Relaxed structures: Sr2AsH

In strained Sr2AsH, one As atom in 8 was replaced by Si, Ge or Te. All runs used one cell of 32 atoms, in which the atoms and the lattice normal to the strained plane relaxed.

Sr2AsH (P4/mmm), under -1% of biaxial strain in the (001) plane (on the ordered crystal's own axes), relaxed in PBE (VASP):
{"group": "P4/mmm", "cell": {"a": 5.045, "c": 4.127}, "sites": [["As", "1d", 0.5, 0.5, 0.5], ["H", "1a", 0, 0, 0], ["Sr", "2f", 0, 0.5, 0]]}

Sr2AsH (P4/mmm), under -1% of biaxial strain in the (001) plane (on the ordered crystal's own axes), relaxed in PBEsol (SIESTA):
{"group": "P4/mmm", "cell": {"a": 5.045, "c": 4.038}, "sites": [["As", "1d", 0.5, 0.5, 0.5], ["H", "1a", 0, 0, 0], ["Sr", "2f", 0, 0.5, 0]]}

Si substituting for As in Sr2AsH (P4/mmm), under -1% of biaxial strain in the (001) plane (on the ordered crystal's own axes), 1 in 8, relaxed in PBE (VASP):
{"group": "I4/mmm", "cell": {"a": 10.09, "c": 16.358}, "sites": [["As", "2b", 0, 0, 0.5], ["As", "4c", 0, 0.5, 0], ["As", "4d", 0, 0.5, 0.25], ["As", "4e", 0, 0, 0.2479], ["H", "16m", 0.2486, 0.2486, 0.3725], ["Si", "2a", 0, 0, 0], ["Sr", "16n", 0, 0.251, 0.3741], ["Sr", "16n", 0, 0.251, 0.1234]]}

Si substituting for As in Sr2AsH (P4/mmm), under -1% of biaxial strain in the (001) plane (on the ordered crystal's own axes), 1 in 8, relaxed in PBEsol (SIESTA):
{"group": "I4/mmm", "cell": {"a": 10.09, "c": 16.006}, "sites": [["As", "2b", 0, 0, 0.5], ["As", "4c", 0, 0.5, 0], ["As", "4d", 0, 0.5, 0.25], ["As", "4e", 0, 0, 0.2482], ["H", "16m", 0.2485, 0.2485, 0.3713], ["Si", "2a", 0, 0, 0], ["Sr", "16n", 0, 0.251, 0.3741], ["Sr", "16n", 0, 0.2511, 0.1237]]}

Ge substituting for As in Sr2AsH (P4/mmm), under -1% of biaxial strain in the (001) plane (on the ordered crystal's own axes), 1 in 8, relaxed in PBE (VASP):
{"group": "I4/mmm", "cell": {"a": 10.09, "c": 16.372}, "sites": [["As", "2b", 0, 0, 0.5], ["As", "4c", 0, 0.5, 0], ["As", "4d", 0, 0.5, 0.25], ["As", "4e", 0, 0, 0.2478], ["Ge", "2a", 0, 0, 0], ["H", "16m", 0.2485, 0.2485, 0.3722], ["Sr", "16n", 0, 0.2507, 0.3742], ["Sr", "16n", 0, 0.2517, 0.1239]]}

Ge substituting for As in Sr2AsH (P4/mmm), under -1% of biaxial strain in the (001) plane (on the ordered crystal's own axes), 1 in 8, relaxed in PBEsol (SIESTA):
{"group": "I4/mmm", "cell": {"a": 10.09, "c": 16.019}, "sites": [["As", "2b", 0, 0, 0.5], ["As", "4c", 0, 0.5, 0], ["As", "4d", 0, 0.5, 0.25], ["As", "4e", 0, 0, 0.2481], ["Ge", "2a", 0, 0, 0], ["H", "16m", 0.2484, 0.2484, 0.371], ["Sr", "16n", 0, 0.2508, 0.3742], ["Sr", "16n", 0, 0.2516, 0.1241]]}

Te substituting for As in Sr2AsH (P4/mmm), under -1% of biaxial strain in the (001) plane (on the ordered crystal's own axes), 1 in 8, relaxed in PBE (VASP):
{"group": "I4/mmm", "cell": {"a": 10.09, "c": 16.611}, "sites": [["As", "2b", 0, 0, 0.5], ["As", "4c", 0, 0.5, 0], ["As", "4d", 0, 0.5, 0.25], ["As", "4e", 0, 0, 0.2504], ["H", "16m", 0.2492, 0.2492, 0.1251], ["Sr", "16n", 0, 0.2485, 0.3778], ["Sr", "16n", 0, 0.2566, 0.1324], ["Te", "2a", 0, 0, 0]]}

Te substituting for As in Sr2AsH (P4/mmm), under -1% of biaxial strain in the (001) plane (on the ordered crystal's own axes), 1 in 8, relaxed in PBEsol (SIESTA):
{"group": "I4/mmm", "cell": {"a": 10.09, "c": 16.178}, "sites": [["As", "2b", 0, 0, 0.5], ["As", "4c", 0, 0.5, 0], ["As", "4d", 0, 0.5, 0.25], ["As", "4e", 0, 0, 0.2498], ["H", "16m", 0.2491, 0.2491, 0.1238], ["Sr", "16n", 0, 0.2481, 0.3776], ["Sr", "16n", 0, 0.2572, 0.1319], ["Te", "2a", 0, 0, 0]]}
